Relaxed point defects in Cu2Mg8S9 (P-31m)

Each is one defect in a periodic cell, named by the atoms that it adds and removes. Nearby atoms may have rearranged, and its site needn't be the most stable one. Unless it was free, the lattice is the bulk crystal's, which may come from another functional.

Cu in place of one S atom (Cu7Mg24S26, charge +1), relaxed in r2SCAN+rVV10:
57
Lattice="-9.6143 -5.5508 0 0 -11.1016 0 -6.4095 0 9.1654" pbc="T T T"
Cu -7.473 -5.546 1.206
Cu -3.173 -5.549 1.225
Cu -6.443 -11.078 1.275
S -7.495 -13.049 1.531
S -4.202 -11.11 1.538
S -7.52 -9.134 1.52
S -1.132 -9.139 1.548
S -4.359 -7.443 1.546
Cu -9.764 -5.55 1.537
S -4.358 -3.662 1.537
S -10.583 -11.116 1.554
S -1.132 -1.965 1.555
Mg -8.549 -14.717 3.116
Mg -11.73 -12.961 3.109
Mg -8.577 -11.105 3.095
Mg -11.737 -9.247 3.108
Mg -5.332 -9.208 3.09
Mg -8.559 -7.488 3.128
Mg -5.334 -5.549 3.099
Mg -5.325 -1.89 3.088
Mg -2.288 -11.1 3.16
S -6.434 -7.376 4.545
S -6.436 -3.726 4.545
S -9.586 -12.936 4.583
S -12.806 -11.105 4.578
S -6.396 -11.105 4.575
S -9.601 -9.282 4.586
S -3.225 -9.242 4.603
S -12.823 -7.413 4.609
S -9.649 -5.555 4.56
Mg -10.684 -14.752 6.043
Mg -10.676 -7.467 6.044
Mg -4.318 -7.402 6.044
Mg -10.561 -11.11 6.091
Mg -7.463 -9.241 6.11
Mg -7.456 -5.554 6.077
Mg -4.309 -3.699 6.052
Mg -7.467 -1.866 6.115
Mg -4.272 -0.002 6.106
S -11.645 -9.248 7.55
S -14.916 -14.677 7.612
S -11.618 -12.971 7.557
S -8.495 -11.1 7.623
S -14.916 -7.512 7.622
S -8.523 -7.46 7.605
S -5.425 -5.54 7.599
S -8.533 -3.66 7.595
S -11.94 -5.54 7.732
Cu -12.841 -11.13 7.896
Cu -9.715 -5.568 7.854
Cu -6.207 -11.095 8.21
Mg -12.73 -14.571 9.03
Mg -12.723 -7.625 9.029
Mg -9.581 -12.937 9.145
Mg -9.588 -9.272 9.148
Mg -6.418 -7.384 9.154
Mg -6.431 -3.721 9.155

Cu in place of one S atom (Cu7Mg24S26, charge -1), loosely relaxed in r2SCAN+rVV10:
57
Lattice="-9.6143 -5.5508 0 0 -11.1016 0 -6.4095 0 9.1654" pbc="T T T"
Mg -6.413 -3.743 -0.001
Mg -3.167 -1.868 -0.001
Cu -3.211 -5.542 0.726
Cu -6.412 -11.1 1.262
S -1.126 -9.151 1.444
S -7.508 -13.023 1.527
S -4.198 -11.109 1.527
S -7.512 -9.189 1.494
S -7.382 -5.573 1.465
S -1.095 -1.944 1.467
S -10.636 -11.107 1.554
S -4.29 -7.445 1.554
S -4.298 -3.654 1.554
Cu -9.624 -5.532 2.112
Mg -8.472 -7.527 3.047
Mg -2.13 -7.411 2.98
Mg -5.353 -5.553 2.981
Mg -2.129 -3.691 2.984
Mg -8.498 -14.672 3.078
Mg -8.594 -11.1 3.064
Mg -2.273 -11.077 3.076
Mg -5.319 -9.209 3.063
Mg -5.315 -1.896 3.073
S -12.812 -14.804 4.578
S -9.617 -12.958 4.578
S -6.407 -11.107 4.555
S -9.612 -9.245 4.568
S -12.793 -7.386 4.572
S -6.416 -7.398 4.568
Cu -9.614 -5.551 4.572
S -3.208 -5.545 4.585
S -6.434 -3.717 4.572
Mg -10.756 -14.676 6.097
Mg -10.635 -11.103 6.079
Mg -10.731 -7.531 6.066
Mg -4.294 -7.443 6.08
Mg -7.341 -5.575 6.068
Mg -4.299 -3.655 6.07
Mg -7.484 -9.242 6.166
Mg -13.875 -5.551 6.163
Mg -7.483 -1.861 6.161
Cu -9.606 -5.567 7.03
S -8.594 -11.101 7.589
S -11.72 -9.18 7.616
S -5.319 -9.21 7.589
S -5.417 -5.543 7.615
S -5.316 -1.896 7.592
S -11.715 -13.017 7.651
S -8.491 -7.497 7.7
S -11.847 -5.531 7.678
S -8.516 -3.607 7.676
Cu -12.816 -11.104 7.871
Cu -6.404 -11.109 8.439
Mg -12.814 -7.363 9.146
Mg -6.444 -3.686 9.146
Mg -9.582 -9.233 9.153
Mg -6.441 -7.42 9.153

Cu in place of one S atom (Cu7Mg24S26, charge -3), relaxed in r2SCAN+rVV10:
57
Lattice="-9.6143 -5.5508 0 0 -11.1016 0 -6.4095 0 9.1654" pbc="T T T"
Mg -6.325 -3.913 0.024
Mg -6.276 -7.172 0.074
Cu -6.555 -11.096 1.246
Cu -3.229 -5.529 1.249
Cu -9.712 -5.516 1.428
S -7.529 -13.117 1.539
S -10.588 -11.11 1.521
S -4.29 -11.113 1.539
S -7.53 -9.087 1.528
S -1.273 -9.146 1.541
S -4.208 -7.528 1.53
Cu -7.449 -5.566 1.544
S -4.26 -3.572 1.494
S -1.229 -1.938 1.549
Mg -5.373 -9.171 3.049
Mg -5.529 -5.634 2.99
Mg -11.75 -12.984 3.063
Mg -8.618 -11.101 3.063
Mg -2.218 -11.096 3.064
Mg -8.47 -7.198 3.098
Mg -8.51 -3.889 3.089
Mg -2.138 -3.661 3.056
Mg -5.385 -1.941 3.051
S -6.448 -11.105 4.504
S -3.243 -9.266 4.548
S -9.634 -9.224 4.548
S -3.247 -1.843 4.544
S -9.632 -12.983 4.551
S -3.229 -5.548 4.571
S -6.427 -3.679 4.635
S -6.396 -7.449 4.66
S -9.676 -5.562 4.74
Mg -4.313 -11.098 6.037
Mg -10.707 -14.773 6.064
Mg -7.492 -12.924 6.12
Mg -10.655 -11.1 6.061
Mg -7.496 -9.295 6.112
Mg -4.312 -7.455 6.082
Mg -10.723 -7.431 6.06
Mg -7.43 -5.564 6.066
Mg -4.333 -3.647 6.083
S -5.408 -9.169 7.436
S -11.754 -5.536 7.421
S -8.676 -11.102 7.539
S -5.395 -1.918 7.469
S -11.756 -13.063 7.614
S -11.765 -9.129 7.609
S -8.51 -7.51 7.609
S -5.438 -5.541 7.647
S -8.52 -3.615 7.614
Cu -12.816 -11.102 7.881
Cu -9.561 -5.571 7.873
Cu -14.72 -5.524 8.607
Mg -9.606 -12.914 9.133
Mg -9.62 -9.296 9.132
Mg -16.016 -9.136 9.158
Mg -6.409 -7.545 9.159

Cu in place of one S atom (Cu7Mg24S26, charge -2, atomic moments summing to 0.5 μB), relaxed in r2SCAN+rVV10:
57
Lattice="-9.6143 -5.5508 0 0 -11.1016 0 -6.4095 0 9.1654" pbc="T T T"
Cu -6.539 -11.087 1.26
Cu -3.227 -5.543 1.278
Cu -9.687 -5.531 1.358
S -7.535 -13.1 1.545
S -10.6 -11.106 1.531
S -4.277 -11.115 1.532
S -1.21 -9.16 1.535
S -7.536 -9.087 1.523
S -4.272 -7.509 1.526
S -4.327 -3.62 1.512
S -1.196 -1.923 1.529
Cu -7.407 -5.57 1.558
Mg -11.744 -12.995 3.06
Mg -8.624 -11.102 3.073
Mg -2.21 -11.096 3.057
Mg -11.745 -9.206 3.052
Mg -5.373 -9.176 3.062
Mg -8.458 -7.243 3.14
Mg -5.511 -5.6 3.117
Mg -8.502 -3.852 3.123
Mg -5.38 -1.932 3.061
S -6.448 -11.104 4.499
S -3.237 -9.263 4.537
S -9.632 -9.223 4.541
S -3.235 -1.847 4.529
S -9.626 -12.973 4.554
S -3.228 -5.55 4.567
S -6.398 -7.447 4.678
S -9.685 -5.548 4.716
S -6.431 -3.674 4.656
Mg -4.316 -11.102 5.982
Mg -10.715 -14.774 6.063
Mg -7.501 -12.914 6.13
Mg -10.638 -11.097 6.062
Mg -7.502 -9.304 6.123
Mg -10.724 -7.431 6.054
Mg -4.298 -7.446 6.071
Mg -7.447 -5.559 6.092
Mg -4.313 -3.654 6.071
S -5.389 -9.161 7.442
S -11.8 -5.551 7.444
S -5.377 -1.927 7.467
S -11.744 -13.051 7.604
S -8.658 -11.107 7.552
S -11.753 -9.156 7.59
S -8.521 -7.5 7.616
S -5.44 -5.538 7.648
S -8.535 -3.621 7.621
Cu -12.826 -11.108 7.888
Cu -9.601 -5.571 7.899
Cu -14.645 -5.532 8.582
Mg -9.621 -12.921 9.138
Mg -9.617 -9.296 9.137
Mg -6.413 -7.493 9.144
Mg -12.747 -7.308 9.148
Mg -12.795 -3.779 9.121
Mg -6.41 -3.614 9.146

Mg in place of one S atom (Cu6Mg25S26, charge +2), relaxed in r2SCAN+rVV10:
57
Lattice="-9.6143 -5.5508 0 0 -11.1016 0 -6.4095 0 9.1654" pbc="T T T"
Mg -9.613 -12.943 0.037
Mg -9.621 -9.262 0.041
Mg -3.151 -9.283 0.01
Mg -3.152 -1.825 0.009
Mg -8.952 -5.551 0.17
Cu -6.479 -11.067 1.287
Cu -3.139 -5.535 1.254
S -7.466 -13.046 1.498
S -4.246 -11.104 1.5
S -7.487 -9.116 1.497
S -10.713 -14.797 1.577
S -10.548 -11.111 1.578
S -10.714 -7.4 1.579
S -4.331 -7.428 1.586
S -4.341 -3.664 1.588
Cu -9.572 -5.541 2.452
Mg -8.384 -14.623 3.121
Mg -11.702 -12.985 3.062
Mg -8.569 -11.102 3.118
Mg -2.4 -11.099 3.097
Mg -11.702 -9.214 3.069
Mg -5.301 -9.201 3.094
Mg -8.401 -7.567 3.146
Mg -5.277 -5.55 3.139
Mg -5.306 -1.879 3.093
S -6.384 -11.087 4.548
S -12.805 -14.774 4.598
S -9.599 -12.961 4.564
S -12.768 -11.102 4.595
S -9.601 -9.251 4.568
S -12.81 -7.426 4.597
S -6.361 -7.384 4.606
S -6.361 -3.715 4.602
S -9.612 -5.564 4.728
Mg -13.614 -5.548 6.03
Mg -10.671 -14.77 6.073
Mg -13.866 -12.959 6.105
Mg -10.581 -11.106 6.083
Mg -13.861 -9.249 6.111
Mg -7.607 -9.054 6.051
Mg -10.68 -7.451 6.071
Mg -7.411 -5.552 6.115
Mg -7.618 -2.063 6.055
Cu -6.396 -11.12 6.859
S -11.631 -13.007 7.573
S -8.55 -11.101 7.598
S -11.648 -9.21 7.575
S -5.394 -5.543 7.631
S -14.895 -14.794 7.675
S -8.484 -7.469 7.695
S -14.888 -7.417 7.687
S -11.85 -5.544 7.746
S -8.499 -3.658 7.688
Cu -12.789 -11.124 7.916
Cu -9.63 -5.577 7.884
Mg -12.657 -14.651 9.108
Mg -12.647 -7.547 9.105

Mg in place of one S atom (Cu6Mg25S26, charge +4), relaxed in r2SCAN+rVV10:
57
Lattice="-9.6143 -5.5508 0 0 -11.1016 0 -6.4095 0 9.1654" pbc="T T T"
Mg -9.528 -12.915 0.054
Mg -9.538 -9.303 0.058
Mg -9.383 -5.559 0.133
Cu -2.17 -11.113 0.756
Cu -3.078 -5.528 1.231
Cu -6.474 -11.072 1.318
S -10.536 -14.862 1.596
S -7.446 -13.105 1.585
S -10.506 -11.12 1.62
S -7.464 -9.063 1.57
S -10.551 -7.36 1.601
S -4.295 -7.4 1.637
S -4.32 -3.697 1.644
S -4.207 -11.1 1.666
Mg -11.666 -12.955 3.117
Mg -11.669 -9.25 3.125
Mg -5.229 -9.213 3.149
Mg -5.243 -1.872 3.149
Mg -8.53 -11.107 3.167
Mg -8.569 -14.636 3.259
Mg -8.574 -7.56 3.262
Mg -11.693 -5.55 3.334
Mg -5.076 -5.551 3.298
S -9.582 -12.921 4.649
S -6.351 -11.085 4.552
S -9.583 -9.286 4.647
S -6.354 -7.356 4.566
S -9.492 -5.554 4.615
S -6.355 -3.74 4.573
S -12.727 -14.762 4.652
S -12.689 -11.102 4.69
S -12.733 -7.436 4.651
Mg -7.53 -9.038 6.03
Mg -13.84 -12.969 6.145
Mg -10.62 -7.452 6.102
Mg -7.329 -5.554 6.126
Mg -13.531 -5.549 6.084
Mg -10.617 -3.663 6.109
Mg -7.539 -2.082 6.051
Mg -10.554 -11.104 6.164
Mg -13.841 -9.236 6.15
Cu -6.329 -11.116 6.794
S -11.596 -12.998 7.602
S -8.466 -11.097 7.65
S -11.61 -9.211 7.601
S -14.937 -11.096 7.656
S -8.393 -7.447 7.677
S -8.415 -3.686 7.679
S -14.842 -14.842 7.755
S -14.848 -7.373 7.76
S -11.787 -5.545 7.817
Cu -9.58 -5.583 7.865
Cu -12.737 -11.117 7.995
Mg -12.642 -14.598 9.094
Mg -9.678 -8.965 9.141
Mg -12.632 -7.595 9.093
Mg -9.675 -2.153 9.152

Mg in place of one S atom (Cu6Mg25S26, charge -2), loosely relaxed in r2SCAN+rVV10:
57
Lattice="-9.6143 -5.5508 0 0 -11.1016 0 -6.4095 0 9.1654" pbc="T T T"
Cu -3.226 -5.519 0.688
Cu -6.432 -11.072 1.262
S -1.132 -9.141 1.413
S -7.372 -5.551 1.436
S -1.125 -1.941 1.438
S -7.493 -13.014 1.501
S -10.647 -11.094 1.535
S -4.218 -11.116 1.496
S -7.528 -9.161 1.518
S -4.298 -7.429 1.536
S -4.306 -3.644 1.576
Cu -9.573 -5.619 2.085
Mg -8.634 -14.563 3.028
Mg -8.589 -11.094 3.049
Mg -2.302 -10.916 3.016
Mg -5.329 -9.208 3.05
Mg -2.148 -7.382 2.967
Mg -5.392 -5.557 2.993
Mg -2.107 -3.662 2.993
Mg -5.31 -1.906 3.105
Mg -8.44 -7.596 3.211
S -9.632 -12.815 4.547
S -3.309 -9.174 4.544
S -6.387 -11.137 4.571
S -9.599 -9.389 4.595
S -6.303 -7.477 4.599
S -12.732 -7.351 4.57
Mg -9.613 -5.551 4.573
S -3.224 -5.517 4.574
S -6.495 -3.753 4.574
Mg -10.787 -14.61 5.935
Mg -4.304 -3.647 6.042
Mg -10.637 -11.111 6.095
Mg -10.594 -7.641 6.115
Mg -4.285 -7.446 6.094
Mg -7.311 -5.737 6.128
Mg -7.466 -9.271 6.177
Mg -13.835 -5.543 6.152
Mg -7.509 -1.888 6.151
Cu -9.654 -5.484 7.06
S -11.701 -13.041 7.624
S -8.579 -11.108 7.607
S -11.734 -9.191 7.642
S -5.32 -9.225 7.606
S -5.395 -5.537 7.648
S -5.31 -1.903 7.565
S -8.481 -7.513 7.728
S -11.856 -5.551 7.704
S -8.489 -3.609 7.703
Cu -12.796 -11.132 7.886
Cu -6.388 -11.134 8.483
Mg -12.831 -7.341 9.147
Mg -6.453 -3.659 9.149
Mg -9.593 -9.238 9.153
Mg -6.43 -7.415 9.154
Mg -12.806 -3.76 9.157
Mg -9.572 -1.892 9.155

Mg in place of one S atom (Cu6Mg25S26, charge +3, atomic moments summing to 0.2 μB), relaxed in r2SCAN+rVV10:
57
Lattice="-9.6143 -5.5508 0 0 -11.1016 0 -6.4095 0 9.1654" pbc="T T T"
Mg -9.537 -12.917 0.053
Mg -9.546 -9.296 0.058
Mg -8.988 -5.559 0.431
Cu -1.964 -11.12 0.654
Cu -3.086 -5.536 1.235
Cu -6.392 -11.075 1.304
S -10.55 -14.827 1.584
S -7.424 -13.065 1.596
S -10.514 -11.118 1.611
S -4.129 -11.106 1.621
S -7.444 -9.113 1.591
S -10.556 -7.395 1.6
S -4.293 -7.413 1.628
S -4.313 -3.687 1.628
Mg -11.671 -12.968 3.111
Mg -8.512 -11.103 3.144
Mg -11.679 -9.241 3.118
Mg -5.25 -9.222 3.148
Mg -8.528 -14.706 3.2
Mg -8.531 -7.495 3.212
Mg -5.174 -5.55 3.231
Mg -5.253 -1.871 3.15
Mg -11.693 -5.55 3.286
S -12.75 -14.782 4.63
S -9.574 -12.942 4.61
S -6.343 -11.093 4.639
S -9.583 -9.268 4.613
S -12.746 -7.419 4.636
S -6.356 -7.365 4.596
S -9.521 -5.552 4.63
S -6.365 -3.733 4.598
S -12.739 -11.103 4.651
Mg -7.547 -9.076 6.037
Mg -7.555 -2.035 6.044
Mg -10.635 -14.759 6.1
Mg -13.851 -12.984 6.144
Mg -10.605 -11.107 6.108
Mg -13.854 -9.222 6.147
Mg -10.634 -7.453 6.098
Mg -7.351 -5.553 6.135
Mg -13.604 -5.547 6.065
Cu -6.356 -11.115 7.013
S -11.634 -13.018 7.615
S -8.551 -11.09 7.584
S -11.645 -9.19 7.612
S -14.955 -11.094 7.653
S -8.42 -7.462 7.681
S -11.79 -5.544 7.747
S -8.439 -3.656 7.674
S -14.854 -14.807 7.771
S -14.853 -7.404 7.785
Cu -9.578 -5.572 7.865
Cu -12.745 -11.113 7.965
Mg -12.67 -14.666 9.136
Mg -9.692 -9.023 9.146
Mg -12.661 -7.532 9.137
Mg -9.697 -2.093 9.154

Mg in place of one S atom (Cu6Mg25S26, charge -1, atomic moments summing to 0.3 μB), loosely relaxed in r2SCAN+rVV10:
57
Lattice="-9.6143 -5.5508 0 0 -11.1016 0 -6.4095 0 9.1654" pbc="T T T"
Mg -6.403 -3.752 0
Cu -3.221 -5.528 0.703
Cu -6.426 -11.08 1.266
S -1.127 -9.149 1.423
S -7.49 -13.007 1.479
S -10.642 -11.095 1.548
S -4.224 -11.116 1.475
S -7.516 -9.182 1.481
S -4.299 -7.434 1.55
S -7.387 -5.568 1.452
S -1.101 -1.937 1.454
S -4.302 -3.649 1.578
Cu -9.609 -5.558 2.089
Mg -8.542 -14.562 2.987
Mg -2.348 -10.991 2.979
Mg -2.143 -7.389 2.974
Mg -5.375 -5.554 2.993
Mg -2.118 -3.676 2.993
Mg -8.598 -11.097 3.065
Mg -5.32 -9.205 3.066
Mg -8.437 -7.599 3.061
Mg -5.312 -1.901 3.089
S -6.393 -11.128 4.55
S -9.627 -12.899 4.562
S -9.601 -9.306 4.582
S -3.238 -9.217 4.561
S -12.744 -7.359 4.57
S -6.373 -7.436 4.583
Mg -9.615 -5.55 4.572
S -3.22 -5.525 4.593
S -6.484 -3.743 4.573
Mg -10.791 -14.605 6.086
Mg -10.63 -11.108 6.08
Mg -4.292 -7.449 6.079
Mg -4.303 -3.648 6.054
Mg -7.47 -9.266 6.169
Mg -10.686 -7.641 6.156
Mg -7.266 -5.662 6.164
Mg -13.854 -5.548 6.152
Mg -7.496 -1.874 6.152
Cu -9.619 -5.545 7.056
S -8.585 -11.109 7.595
S -5.316 -9.22 7.594
S -5.313 -1.9 7.566
S -11.713 -13.021 7.665
S -11.738 -9.197 7.665
S -8.486 -7.505 7.719
S -11.841 -5.536 7.692
S -5.391 -5.536 7.668
S -8.512 -3.614 7.69
Cu -12.803 -11.122 7.869
Cu -6.393 -11.124 8.457
Mg -12.827 -7.352 9.144
Mg -6.447 -3.669 9.145
Mg -9.594 -9.24 9.153
Mg -6.429 -7.414 9.154
Mg -9.574 -1.882 9.164

Mg in place of one Cu atom (Cu5Mg25S27, charge +1), loosely relaxed in r2SCAN+rVV10:
57
Lattice="-9.6143 -5.5508 0 0 -11.1016 0 -6.4095 0 9.1654" pbc="T T T"
Mg -9.613 -12.932 0.054
Mg -9.621 -9.281 0.055
Mg -3.22 -9.241 0.054
Mg -6.377 -7.408 0.055
Mg -6.382 -3.692 0.055
Mg -3.223 -1.867 0.055
Mg -9.608 -5.559 0.326
Cu -6.423 -11.081 1.316
Cu -3.21 -5.54 1.279
S -10.678 -14.806 1.585
S -7.511 -13.029 1.583
S -10.602 -11.112 1.6
S -4.19 -11.109 1.583
S -7.529 -9.158 1.579
S -4.3 -7.475 1.6
S -10.684 -7.404 1.594
S -7.471 -5.549 1.593
S -4.313 -3.624 1.599
Mg -11.73 -12.985 3.093
Mg -8.59 -11.098 3.118
Mg -11.738 -9.22 3.1
Mg -5.319 -9.21 3.119
Mg -8.552 -7.386 3.099
Mg -11.74 -5.549 3.089
Mg -5.371 -5.545 3.1
Mg -8.55 -3.708 3.091
Mg -5.319 -1.884 3.12
S -12.81 -14.792 4.604
S -9.624 -12.951 4.604
S -12.817 -11.1 4.609
S -6.411 -11.094 4.597
S -9.634 -9.25 4.608
S -12.807 -7.407 4.612
S -6.397 -7.38 4.608
S -9.612 -5.551 4.649
S -6.404 -3.712 4.612
Mg -7.589 -9.051 6.024
Mg -13.638 -5.544 6.034
Mg -7.604 -2.062 6.034
Mg -10.702 -14.762 6.111
Mg -10.645 -11.105 6.123
Mg -10.706 -7.448 6.113
Mg -4.285 -7.434 6.122
Mg -7.421 -5.551 6.114
Mg -4.289 -3.668 6.131
Cu -6.398 -11.117 6.928
S -14.938 -14.781 7.693
S -11.7 -13.038 7.654
S -8.57 -11.105 7.693
S -11.712 -9.178 7.652
S -8.495 -7.487 7.688
S -14.938 -7.429 7.718
S -11.817 -5.545 7.683
S -5.419 -5.547 7.653
S -8.514 -3.637 7.685
Cu -12.805 -11.119 7.936
Cu -9.597 -5.574 7.897

One Cu vacancy (Cu15Mg64S72, charge -1), relaxed in r2SCAN+rVV10:
151
Lattice="0 -11.1016 -9.1654 0 -11.1016 9.1654 -12.819 0 -9.1654" pbc="T T T"
Mg -11.787 -12.889 -15.354
Mg -11.788 -9.313 -15.353
Mg -8.63 -11.101 -15.279
S -12.811 -14.803 -13.748
S -9.616 -12.959 -13.747
S -12.816 -11.102 -13.728
S -9.617 -9.243 -13.747
S -12.81 -7.399 -13.749
Mg -10.712 -14.758 -12.264
Mg -7.508 -12.983 -12.26
Mg -10.639 -11.101 -12.273
Mg -7.508 -9.219 -12.26
Mg -10.712 -7.444 -12.264
S -11.845 -16.661 -10.71
S -8.499 -14.726 -10.713
S -11.708 -13.027 -10.712
S -5.295 -13.027 -10.712
S -8.638 -11.103 -10.712
S -2.214 -11.102 -10.703
S -11.706 -9.173 -10.711
S -5.295 -9.174 -10.71
S -8.5 -7.475 -10.714
S -11.846 -5.545 -10.71
Cu -9.619 -16.649 -10.447
Cu -6.411 -11.101 -10.448
Cu -9.62 -5.551 -10.448
Mg -12.814 -14.802 -9.166
Mg -6.408 -14.799 -9.165
Mg -9.617 -12.953 -9.165
Mg -9.615 -9.248 -9.165
Mg -12.817 -7.399 -9.165
Mg -6.411 -7.403 -9.165
Mg -3.17 -12.948 -9.137
Mg -3.168 -9.253 -9.138
Cu -9.615 -16.649 -7.888
Cu -6.415 -11.101 -7.889
Cu -9.615 -5.555 -7.889
S -10.726 -18.57 -7.605
S -7.39 -16.646 -7.61
S -10.724 -14.721 -7.608
S -4.331 -14.731 -7.617
S -7.53 -13.027 -7.609
S -1.103 -13.008 -7.596
S -10.594 -11.099 -7.607
S -4.193 -11.098 -7.607
S -7.529 -9.176 -7.607
S -1.102 -9.195 -7.596
S -10.726 -7.481 -7.609
S -4.332 -7.472 -7.619
S -7.391 -5.553 -7.61
S -10.724 -3.632 -7.604
Mg -2.062 -11.1 -6.19
Mg -8.539 -18.545 -6.075
Mg -11.793 -16.662 -6.07
Mg -5.38 -16.647 -6.077
Mg -8.531 -14.765 -6.069
Mg -2.092 -14.729 -6.116
Mg -11.733 -12.988 -6.07
Mg -5.308 -12.978 -6.076
Mg -8.587 -11.1 -6.065
Mg -11.733 -9.214 -6.069
Mg -5.308 -9.224 -6.075
Mg -2.092 -7.473 -6.116
Mg -8.531 -7.437 -6.069
Mg -5.381 -5.554 -6.077
Mg -11.793 -5.54 -6.07
Mg -8.539 -3.658 -6.075
S -6.409 -18.498 -4.579
S -3.206 -16.65 -4.586
S -9.615 -16.648 -4.576
S -6.41 -14.799 -4.578
S -9.622 -12.946 -4.569
S -3.208 -12.944 -4.587
S -6.413 -11.1 -4.576
S -9.622 -9.256 -4.569
S -3.21 -9.258 -4.586
S -6.41 -7.403 -4.578
S -9.615 -5.554 -4.576
S -3.206 -5.551 -4.586
S -6.409 -3.704 -4.578
Mg -4.29 -18.537 -3.08
Mg -7.44 -16.646 -3.081
Mg -1.024 -16.641 -3.094
Mg -10.71 -14.759 -3.065
Mg -4.279 -14.755 -3.099
Mg -7.504 -12.985 -3.079
Mg -1.089 -12.986 -3.11
Mg -4.22 -11.102 -3.102
Mg -7.505 -9.216 -3.078
Mg -1.089 -9.216 -3.111
Mg -10.71 -7.443 -3.064
Mg -4.279 -7.445 -3.1
Mg -7.441 -5.557 -3.081
Mg -1.025 -5.562 -3.095
Mg -4.29 -3.665 -3.081
Mg -10.681 -11.101 -3.046
S -2.089 -14.719 -1.551
S -5.298 -13.029 -1.552
S -5.296 -9.171 -1.551
S -2.091 -7.483 -1.552
S -2.092 -18.577 -1.547
S -5.429 -16.648 -1.55
S -8.506 -14.721 -1.54
S -11.715 -13.014 -1.537
S -8.635 -11.103 -1.542
S -2.225 -11.102 -1.546
S -11.714 -9.189 -1.535
S -8.508 -7.48 -1.541
S -5.429 -5.557 -1.55
S -2.09 -3.625 -1.546
Cu -3.201 -16.647 -1.278
Cu -6.406 -11.099 -1.278
Cu 0 -11.1 -1.284
Cu -3.201 -5.553 -1.278
Mg -0.016 -18.537 0.032
Mg -6.409 -14.802 0.005
Mg -3.207 -12.951 0.001
Mg -9.64 -12.922 0.037
Mg -9.638 -9.281 0.037
Mg -3.204 -9.251 0.002
Mg -6.412 -7.4 0.005
Mg -0.014 -3.665 0.032
Cu -3.199 -16.66 1.285
Cu -6.416 -11.102 1.284
Cu 0.001 -11.102 1.276
Cu -3.2 -5.545 1.284
S -0.975 -16.634 1.548
S -7.509 -13.038 1.547
S -7.508 -9.165 1.548
S -0.976 -5.565 1.548
S -4.31 -14.727 1.557
S -1.115 -13.026 1.555
S -10.617 -11.101 1.573
S -4.185 -11.099 1.555
S -1.113 -9.177 1.557
S -4.312 -7.476 1.556
Mg -2.112 -14.77 3.097
Mg -5.323 -12.987 3.093
Mg -2.177 -11.1 3.095
Mg -5.323 -9.215 3.093
Mg -2.112 -7.433 3.096
S -0.001 -14.795 4.596
S -3.202 -12.951 4.591
S -6.41 -11.101 4.58
S 0.001 -11.101 4.583
S -3.202 -9.25 4.591
S -0.001 -7.407 4.596
Mg -1.072 -12.954 6.115
Mg -4.23 -11.101 6.095
Mg -1.072 -9.248 6.116
Cu -0.006 -11.103 8.089
